Relaxed point defects in HfLuN2 (Fd-3m)

Each is one defect in a periodic cell, named by the atoms that it adds and removes. Nearby atoms may have rearranged, and its site needn't be the most stable one. Unless it was free, the lattice is the bulk crystal's, which may come from another functional.

One N vacancy (Hf24Lu24N47), relaxed in r2SCAN:
95
Lattice="-4.6132 9.2265 4.6132 9.2265 -4.6132 4.6132 0 9.2265 -9.2265" pbc="T T T"
Hf -0.007 6.932 -6.912
N -0.053 9.176 -6.878
Lu 2.305 9.177 -6.921
Lu -0.045 11.529 -6.92
N -0.043 6.958 -4.659
Lu 0.001 4.614 -4.614
Hf 4.612 4.613 -4.613
N 6.872 4.66 -4.565
Lu 2.307 6.923 -4.608
N 4.655 6.874 -4.568
Hf 0.019 9.239 -4.626
N 2.263 9.252 -4.557
Lu -2.305 11.526 -4.609
N 0.026 11.489 -4.559
Hf 2.303 11.528 -4.568
N -2.354 13.878 -4.568
N 4.655 4.66 -2.357
Lu 4.621 2.311 -2.3
N 6.965 2.34 -2.271
N -0.043 4.567 -2.265
Lu 2.305 4.618 -2.302
Hf 6.926 4.611 -2.297
Lu -0.008 6.919 -2.309
Hf 4.623 6.918 -2.308
N 6.876 6.881 -2.348
N 2.35 6.965 -2.262
Hf 2.307 9.227 -2.316
N 4.569 9.181 -2.26
N 0.044 9.271 -2.345
Hf 0.003 11.528 -2.32
N 2.264 11.495 -2.345
N -2.263 11.584 -2.252
Hf -2.307 13.848 -2.313
N -0.045 13.793 -2.258
N -2.347 16.101 -2.35
Lu 0.009 0.007 0.009
Hf 4.599 0.011 0.01
N 6.878 0.048 0.047
Lu 2.303 2.305 -0.048
N 4.666 2.257 0.03
Hf 6.909 2.311 0.004
N -0.053 2.352 -0.05
Hf 0.017 4.601 0.011
Lu 4.594 4.601 0.013
N 6.96 4.567 -0.044
N 2.257 4.67 0.025
N 0.045 6.878 0.045
Hf 2.304 6.909 0.001
N 4.569 6.97 -0.045
Lu 0.005 9.227 0
N 2.354 9.187 -0.039
Hf 4.609 9.227 0
N -2.348 9.272 0.039
Hf -2.308 11.527 0.008
Lu 2.307 11.537 -0.006
N 4.659 11.483 0.047
N -0.047 11.578 -0.041
N -2.262 13.791 -0.048
Lu 4.625 -2.303 2.306
N 6.964 -2.263 2.349
Hf 9.216 -2.303 2.316
N 4.666 0.03 2.26
Hf 6.91 0.004 2.302
Hf 4.654 2.304 2.301
N 6.88 2.264 2.266
Lu -2.306 4.619 2.309
Lu 6.915 4.612 2.302
N 0.028 4.666 2.26
Hf 2.302 4.658 2.302
Hf 0 6.908 2.304
N 2.265 6.882 2.268
Lu 4.612 6.911 2.306
N -2.265 6.963 2.348
Hf -2.305 9.219 2.315
N -0.047 9.185 2.346
Lu 2.305 9.221 2.311
N 4.659 9.269 2.26
N -2.347 11.489 2.261
N 4.581 4.579 2.359
Hf 6.925 -2.307 4.611
Lu 4.596 0.013 4.601
N 6.962 -0.046 4.566
Lu 6.915 2.311 4.614
N 4.58 2.354 4.58
Lu 0.014 4.6 4.602
N 2.354 4.581 4.581
Hf 4.594 4.598 4.597
Hf -2.302 6.928 4.607
Lu 2.307 6.912 4.616
N -0.045 6.962 4.567
N -2.263 9.176 4.562
N 4.66 6.879 4.655
Lu 4.615 2.309 6.914
Lu 2.31 4.615 6.913
N 4.66 4.66 6.875
